Relaxed structures: C2/c SrGeO3(10-1) on P21/m Zn3Mo2O9(10-2)

1 cell of SrGeO3(10-1) on 1 of Zn3Mo2O9(10-2), with [010] along [010]; the film is strained by +2.4% and −1.9% in the plane and +0.5% along its normal. The learned potential PET-MAD placed the film on the substrate, for up to three pairs of terminations. DFT then relaxed up to 6 Å on each side of the interface, with the rest of the substrate held and the rest of the film rigid, and the same atoms of each slab alone.

The interface (24 Ge, 20 Mo, 162 O, 24 Sr and 30 Zn atoms), relaxed in r2SCAN+rVV10:
260
Lattice="7.0909 0 0 0 13.7823 0 0 0 53.76" pbc="T T F"
O 1.777 5.531 6.594
O 0.218 9.21 6.641
O 3.32 9.203 6.645
Zn 5.314 9.259 7.078
Mo 1.769 9.637 7.439
O 1.773 11.38 7.648
O 5.312 10.93 8.026
Mo 1.773 4.695 8.058
O 0.215 3.723 8.167
O 3.33 3.72 8.175
O 5.321 7.656 8.166
O 1.771 0.929 8.278
Zn 5.32 3.902 8.63
Zn 0.089 1.559 8.757
Zn 3.451 1.567 8.757
Zn 1.773 12.884 8.861
O 5.318 2.025 9.09
O 1.767 8.939 9.057
O 3.891 13.198 9.076
O 6.745 13.189 9.074
O 1.77 5.912 9.332
Mo 5.315 12.167 9.277
O 5.317 5.36 9.848
Mo 5.319 7.129 9.834
Zn 1.772 7.539 10.399
O 1.774 11.95 10.627
O 3.887 7.732 10.683
O 6.75 7.731 10.686
O 0.32 1.89 10.841
O 3.226 1.894 10.842
O 5.315 11.388 10.854
Zn 5.317 2.002 11.069
Mo 1.772 2.423 11.717
O 1.769 4.172 11.77
O 5.318 3.554 12.245
Mo 1.773 11.228 12.218
O 5.318 0.515 12.303
O 1.773 7.424 12.372
O 0.341 10.195 12.439
O 3.205 10.195 12.439
Zn 5.318 10.486 12.578
Zn 0 8.042 12.822
Zn 3.545 8.042 12.822
Zn 1.773 5.599 13.067
O 3.886 5.89 13.205
O 6.75 5.89 13.205
O 1.773 1.787 13.342
O 5.318 8.661 13.272
Mo 5.318 4.857 13.426
O 1.773 12.531 13.399
O 5.318 11.921 13.902
Mo 5.318 13.684 13.949
Zn 1.773 0.28 14.583
O 3.886 0.472 14.836
O 6.751 0.472 14.836
O 1.773 4.674 14.773
O 5.318 4.136 15.028
O 0.34 8.337 14.964
O 3.205 8.337 14.964
Zn 5.318 8.53 15.217
Mo 1.773 8.908 15.851
O 1.773 10.671 15.899
Mo 1.773 3.953 16.374
O 5.318 10.061 16.401
O 1.773 0.149 16.528
O 5.318 7.023 16.459
O 0.341 2.92 16.595
O 3.205 2.92 16.595
Zn 5.318 3.211 16.734
Zn 0 0.767 16.978
Zn 3.545 0.767 16.978
Zn 1.773 12.107 17.223
O 5.318 1.386 17.428
O 3.886 12.397 17.361
O 6.75 12.397 17.361
O 1.773 8.295 17.498
O 1.773 5.256 17.555
Mo 5.318 11.364 17.582
O 5.318 4.646 18.058
Mo 5.318 6.409 18.105
Zn 1.773 6.787 18.739
O 1.773 11.181 18.929
O 3.886 6.98 18.992
O 6.751 6.98 18.992
O 0.34 1.062 19.12
O 3.205 1.062 19.12
O 5.318 10.643 19.184
Zn 5.318 1.255 19.373
Mo 1.773 1.633 20.008
O 1.773 3.396 20.055
Mo 1.773 10.46 20.53
O 5.318 2.786 20.558
O 5.318 13.53 20.615
O 1.773 6.656 20.684
O 0.341 9.427 20.752
O 3.205 9.427 20.752
Zn 5.318 9.718 20.89
Zn 0 7.275 21.134
Zn 3.545 7.275 21.134
Zn 1.773 4.832 21.379
O 3.886 5.122 21.517
O 6.75 5.122 21.517
O 5.318 7.894 21.584
O 1.773 1.02 21.654
O 1.787 11.799 21.667
Mo 5.329 4.084 21.752
O 5.296 11.154 22.2
Mo 5.316 12.904 22.249
O 1.528 3.487 22.826
Zn 1.755 13.294 22.903
O 3.878 13.48 23.146
O 6.77 13.46 23.114
O 0.464 7.958 23.19
O 5.351 3.329 23.329
O 3.252 8.113 23.424
Zn 5.335 7.893 23.53
Mo 1.748 8.697 24.151
O 1.652 10.465 24.151
O 5.546 6.186 24.411
Mo 1.827 3.64 24.541
O 2.139 5.365 24.715
O 5.611 9.208 24.89
O 1.795 13.506 24.891
Zn 3.598 0.58 24.982
O 3.159 2.541 25.032
Zn 5.503 2.794 25.247
Zn 6.881 13.653 25.201
O 0.436 3.091 25.499
O 5.362 0.923 25.602
O 6.127 11.862 25.557
Zn 2.059 11.709 25.657
O 1.602 8.237 25.866
Mo 5.306 5.979 26.163
Mo 5.366 10.387 26.169
Zn 1.607 6.347 26.343
O 3.601 10.673 26.314
O 4.982 4.247 26.363
O 3.956 6.992 26.64
O 6.824 6.478 26.955
O 1.162 11.816 27.316
O 2.214 4.906 27.438
O 6.122 9.695 27.606
Sr 1.493 2.697 28.319
Sr 1.696 9.463 28.271
O 5.602 12.402 28.584
Ge 0.289 12.607 28.568
Ge 3.006 5.736 28.735
O 4.775 5.623 28.804
O 0.543 0.496 28.919
O 6.53 3.332 29.062
O 2.626 7.348 29.187
O 3.677 10.246 29.272
Sr 5.142 8.221 29.823
Ge 4.553 11.594 29.825
Sr 5.305 1.248 29.941
Ge 5.869 4.683 29.872
O 2.331 4.72 30.048
O 0.961 11.727 29.969
O 2.791 2.064 30.559
O 0.541 9.004 30.602
O 3.956 12.956 30.706
O 6.563 5.942 30.804
O 4.889 3.759 31.083
O 5.578 10.765 31.061
Ge 3.113 3.635 31.224
Ge 0.259 10.604 31.175
Sr 1.587 6.897 31.503
Sr 1.785 13.715 31.487
O 6.363 0.79 32.025
O 4.166 7.694 32.024
O 0.635 11.425 32.639
O 2.816 4.449 32.7
Sr 5.291 5.401 33.155
Sr 5.218 12.291 33.154
Ge 6.664 1.679 33.472
Ge 3.845 8.57 33.472
O 1.364 1.596 33.62
O 2.054 8.491 33.621
O 0.346 6.349 33.767
O 3.068 13.233 33.772
O 6.303 3.276 33.979
O 4.205 10.17 33.974
Ge 2.395 0.667 34.768
O 5.931 0.664 34.765
Sr 1.71 4.115 34.768
Ge 1.022 7.561 34.767
O 4.579 7.557 34.766
Sr 1.707 11.007 34.767
O 4.199 4.949 35.556
O 6.312 11.838 35.558
O 3.069 1.884 35.764
O 0.347 8.774 35.766
O 2.051 6.628 35.912
O 1.364 13.522 35.916
Ge 3.843 6.547 36.062
Ge 6.663 13.437 36.062
Sr 5.218 2.83 36.378
Sr 5.291 9.72 36.38
O 0.614 3.712 36.912
O 2.803 10.604 36.911
O 6.347 0.506 37.521
O 4.158 7.402 37.52
Sr 1.745 1.395 38.053
Sr 1.672 8.286 38.053
Ge 0.3 4.565 38.371
Ge 3.118 11.456 38.37
O 5.599 4.486 38.52
O 4.91 11.373 38.518
O 3.892 2.344 38.666
O 6.614 9.228 38.67
O 0.659 6.164 38.873
O 2.758 13.053 38.878
Sr 5.255 0.11 39.667
O 1.033 3.552 39.664
Ge 4.568 3.556 39.666
Sr 5.253 7.002 39.666
O 2.385 10.441 39.663
Ge 5.94 10.445 39.666
O 0.654 0.943 40.455
O 2.766 7.832 40.456
O 3.892 4.769 40.664
O 6.615 11.661 40.662
O 5.597 2.622 40.811
O 4.909 9.517 40.814
Ge 0.298 2.542 40.961
Ge 3.118 9.432 40.961
Sr 1.745 5.715 41.279
Sr 1.673 12.607 41.277
O 6.33 6.598 41.773
O 4.18 13.484 41.776
O 0.595 3.427 42.404
O 2.818 10.315 42.405
Sr 5.165 4.259 42.986
Sr 5.34 11.152 42.987
Ge 3.843 0.496 43.26
Ge 6.665 7.388 43.259
O 2.066 0.378 43.361
O 1.351 7.265 43.362
O 3.044 5.147 43.678
O 0.368 12.045 43.67
O 4.147 2.095 43.861
O 6.365 8.986 43.866
Sr 1.624 2.991 44.485
O 5.91 6.295 44.454
Sr 1.788 9.88 44.485
O 4.595 13.187 44.458
Ge 2.297 6.379 44.626
Ge 1.117 13.272 44.621
O 0.481 0.86 45.429
O 2.933 7.754 45.428
O 6.208 3.741 45.529
O 4.303 10.633 45.533
O 1.269 5.336 45.645
O 2.143 12.223 45.637
Ge 6.577 5.393 45.923
Ge 3.924 12.284 45.923
Sr 5.413 1.449 46.041
Sr 5.096 8.343 46.042
O 6.038 6.4 47.164
O 4.452 13.295 47.166

The strained slab of C2/c SrGeO3(10-1) alone (24 Ge, 72 O and 24 Sr atoms), relaxed in r2SCAN+rVV10:
120
Lattice="7.0909 0 0 0 13.7823 0 0 0 33.6" pbc="T T F"
O 2.499 4.715 6.855
O 0.92 11.606 6.854
Sr 1.565 2.759 7.968
Sr 1.856 9.651 7.968
Ge 3.042 5.72 8.098
Ge 0.38 12.611 8.097
O 4.828 5.753 8.364
O 5.685 12.646 8.364
O 0.738 0.479 8.513
O 2.686 7.371 8.514
O 6.526 3.367 8.618
O 3.991 10.258 8.614
Ge 5.859 4.739 9.403
Ge 4.654 11.63 9.402
Sr 5.345 1.237 9.524
Sr 5.166 8.127 9.524
O 2.376 4.82 9.568
O 1.046 11.71 9.566
O 2.825 2.128 10.152
O 0.597 9.02 10.151
O 6.588 5.984 10.353
O 3.924 12.874 10.352
O 4.901 3.849 10.656
O 5.612 10.74 10.655
Ge 3.124 3.728 10.761
Ge 0.298 10.619 10.76
Sr 1.627 6.858 11.031
Sr 1.794 13.748 11.03
O 6.363 0.792 11.611
O 4.149 7.682 11.612
O 2.787 4.523 12.246
O 0.635 11.416 12.245
Sr 5.293 5.4 12.739
Sr 5.22 12.291 12.739
Ge 6.666 1.678 13.056
Ge 3.848 8.57 13.056
O 1.367 1.596 13.204
O 2.056 8.491 13.205
O 0.349 6.349 13.351
O 3.071 13.233 13.356
O 6.306 3.276 13.564
O 4.207 10.169 13.559
O 5.933 0.664 14.349
O 4.581 7.557 14.35
Ge 2.397 0.667 14.352
Sr 1.713 4.115 14.353
Ge 1.025 7.56 14.351
Sr 1.71 11.007 14.351
O 4.202 4.948 15.14
O 6.314 11.837 15.142
O 3.072 1.883 15.348
O 0.349 8.774 15.35
O 2.054 6.627 15.496
O 1.366 13.522 15.5
Ge 3.846 6.547 15.646
Ge 6.666 13.437 15.647
Sr 5.221 2.83 15.963
Sr 5.293 9.72 15.964
O 0.617 3.711 16.496
O 2.805 10.604 16.496
O 6.349 0.506 17.105
O 4.16 7.402 17.104
Sr 1.748 1.395 17.637
Sr 1.675 8.285 17.637
Ge 0.302 4.565 17.955
Ge 3.121 11.455 17.954
O 5.602 4.485 18.104
O 4.912 11.373 18.103
O 3.894 2.343 18.25
O 6.616 9.228 18.254
O 0.662 6.164 18.457
O 2.76 13.053 18.462
O 1.036 3.551 19.248
Ge 4.57 3.555 19.25
Sr 5.255 7.002 19.25
O 2.388 10.441 19.247
Sr 5.258 0.11 19.251
Ge 5.943 10.444 19.251
O 0.657 0.943 20.039
O 2.769 7.832 20.041
O 3.895 4.768 20.249
O 6.617 11.661 20.246
O 5.599 2.622 20.395
O 4.912 9.517 20.398
Ge 0.3 2.541 20.545
Ge 3.12 9.431 20.545
Sr 1.748 5.715 20.863
Sr 1.675 12.607 20.861
O 6.333 6.598 21.357
O 4.182 13.483 21.36
O 0.598 3.427 21.988
O 2.82 10.315 21.989
Sr 5.168 4.258 22.571
Sr 5.342 11.152 22.571
Ge 3.845 0.496 22.844
Ge 6.667 7.387 22.843
O 2.069 0.377 22.946
O 1.353 7.264 22.946
O 3.047 5.146 23.262
O 0.37 12.045 23.255
O 4.149 2.094 23.445
O 6.368 8.985 23.45
O 5.913 6.295 24.038
O 4.597 13.187 24.042
Sr 1.627 2.991 24.069
Sr 1.791 9.88 24.069
Ge 2.299 6.379 24.21
Ge 1.12 13.272 24.205
O 0.483 0.86 25.014
O 2.936 7.754 25.012
O 6.211 3.741 25.113
O 4.305 10.633 25.117
O 1.271 5.336 25.229
O 2.145 12.222 25.221
Ge 6.579 5.393 25.507
Ge 3.927 12.284 25.507
Sr 5.416 1.449 25.626
Sr 5.099 8.342 25.626
O 6.041 6.4 26.749
O 4.454 13.295 26.75
